Relaxed surfaces of SSc5Se4 (R-3m)

Miller indices refer to the conventional cell with roughly a = 3.8 Å, c = 48.3 Å. A slab's termination, or an adsorbate's site, needn't be the most stable one. Unless it was free, the lattice is the bulk crystal's, which may come from another functional.

A (01-12) slab (4 S, 20 Sc and 16 Se atoms), relaxed in r2SCAN with the first 20 atoms held:
40
Lattice="3.7748 0 0 0 16.1865 0 0 0 29.7795" pbc="T T F"
Sc 1.887 3.739 11.758
Sc 0 13.65 12.005
Se 1.887 8.514 12.407
Se 0 1.927 12.612
Sc 0 6.773 13.27
S 1.887 14.866 13.27
Se 0 11.619 13.929
Se 1.887 5.031 14.133
Sc 0 16.082 14.535
Sc 1.887 9.806 14.782
Sc 0 3.299 14.998
Sc 1.887 13.21 15.244
Se 0 8.074 15.646
Se 1.887 1.487 15.851
Sc 1.887 6.333 16.509
S 0 14.426 16.509
Se 1.887 11.178 17.168
Se 0 4.591 17.372
Sc 1.887 15.642 17.774
Sc 0 9.366 18.021
Se 0 12.491 7.578
Sc 1.887 10.76 8.518
Se 0 8.839 8.926
Sc 1.887 13.903 9.011
S 0 15.39 9.977
Sc 1.887 7.313 10.141
Se 0 5.38 10.678
Se 1.887 12.007 10.831
Sc 1.887 0.274 11.352
Sc 0 10.129 11.454
Sc 1.887 2.977 18.326
Sc 0 12.831 18.428
Se 0 1.099 18.949
Se 1.887 7.726 19.101
Sc 0 5.792 19.639
S 1.887 13.902 19.802
Sc 0 15.389 20.769
Se 1.887 4.266 20.854
Sc 0 2.345 21.262
Se 1.887 0.614 22.201

A (01-15) slab (4 S, 20 Sc and 16 Se atoms), relaxed in r2SCAN with the first 18 atoms held:
40
Lattice="3.7748 0 0 1.8874 16.9392 0 0 0 28.7302" pbc="T T F"
Se 3.775 0.159 11.994
Se 1.887 10.471 12.045
S 3.775 13.785 12.019
Sc 3.775 8.529 12.536
Se 1.887 6.664 13.053
Sc 1.887 14.737 13.494
Sc 3.775 4.789 13.567
Sc 3.775 11.782 13.641
Se 1.887 2.915 14.081
Sc 3.775 1.05 14.598
Se 3.775 9.42 15.14
S 1.887 12.733 15.115
Se 3.775 16.047 15.09
Sc 1.887 7.478 15.631
Se 3.775 5.612 16.148
Sc 3.775 13.685 16.589
Sc 1.887 3.738 16.662
Sc 1.887 10.73 16.736
Sc 3.775 13.733 7.927
Se 3.775 11.324 8.864
S 1.887 15.041 8.912
Sc 1.887 9.473 9.651
Se 3.775 7.602 9.753
Sc 1.887 12.814 10.439
Sc 3.775 15.725 10.467
Sc 1.887 5.904 10.626
Se 3.775 3.91 10.749
Sc 1.887 2.188 11.625
Se 3.775 1.87 17.114
Sc 1.887 0.109 17.799
Se 1.887 15.082 18.055
S 3.775 11.643 18.242
Se 1.887 8.247 18.264
Sc 3.775 6.393 18.577
Se 1.887 4.581 19.437
Sc 1.887 12.873 19.485
Sc 3.775 2.571 19.585
Se 1.887 0.883 20.524
Sc 1.887 15.871 20.562
Se 3.775 13.993 21.161

A (01-18) slab (4 S, 20 Sc and 16 Se atoms), relaxed in r2SCAN:
40
Lattice="3.7748 0 0 0 18.255 0 0 0 26.745" pbc="T T F"
Sc 0 12.613 7.879
Se 0 10.104 8.469
Se 0 6.275 8.553
Se 0 2.495 8.897
Sc 1.887 8.136 8.895
S 1.887 13.662 9.093
Sc 1.887 4.479 9.25
Sc 1.887 0.659 9.643
Se 0 17.003 9.586
Sc 1.887 11.28 10.284
Sc 0 14.308 10.684
Sc 0 6.7 11.349
Se 1.887 8.715 11.447
Sc 0 2.892 11.654
Se 1.887 4.838 11.834
S 0 11.995 11.936
Se 1.887 1.021 12.248
Sc 0 17.323 12.225
Se 1.887 15.328 12.505
Sc 0 9.74 13.219
Sc 1.887 12.721 13.526
Se 0 7.132 14.24
Se 0 3.184 14.497
Sc 1.887 5.137 14.52
S 1.887 10.465 14.809
Se 0 17.622 14.911
Sc 1.887 1.313 15.091
Se 0 13.745 15.298
Sc 1.887 15.76 15.396
Sc 1.887 8.152 16.061
Sc 0 11.181 16.461
Sc 0 3.546 17.102
Se 1.887 5.457 17.159
Sc 0 17.981 17.495
S 0 8.798 17.652
Se 1.887 1.71 17.848
Sc 0 14.325 17.85
Se 1.887 16.186 18.192
Se 1.887 12.356 18.276
Sc 1.887 9.847 18.866

A (10-11) slab (4 S, 20 Sc and 16 Se atoms), relaxed in r2SCAN with the first 23 atoms held:
40
Lattice="3.7748 0 0 -1.8874 16.0761 0 0 0 30.6694" pbc="T T F"
Sc 1.887 14.852 11.68
Sc 1.887 11.425 11.913
Se 1.887 6.617 12.239
S 1.887 0.222 12.674
Se 0 9.902 13.108
Sc 0 5.095 13.435
Sc 0 1.668 13.668
Se 1.887 13.249 13.973
Sc 1.887 8.37 14.305
Se 1.887 3.491 14.636
Sc 0 15.073 14.941
Sc 0 11.646 15.174
Se 0 6.839 15.501
S 0 0.443 15.935
Se 1.887 10.124 16.37
Sc 1.887 5.316 16.696
Sc 1.887 1.889 16.929
Se 0 13.471 17.235
Sc 0 8.592 17.566
Se 0 3.713 17.898
Sc 1.887 15.295 18.203
Sc 1.887 11.868 18.436
Se 1.887 7.06 18.762
Se 1.887 12.891 7.598
Sc 0 14.564 8.721
Sc 0 11.368 8.856
S 0 0.15 9.373
Se 1.887 9.582 9.676
Sc 1.887 1.504 10.585
Se 0 13.048 10.859
Sc 0 8.285 11.145
Se 0 3.249 11.391
S 1.887 0.549 19.292
Se 0 10.507 19.815
Sc 0 2.134 19.96
Sc 0 5.613 20.189
Sc 1.887 8.72 20.737
Se 1.887 3.74 21.218
Se 0 7.64 22.283
Sc 1.887 5.856 22.72
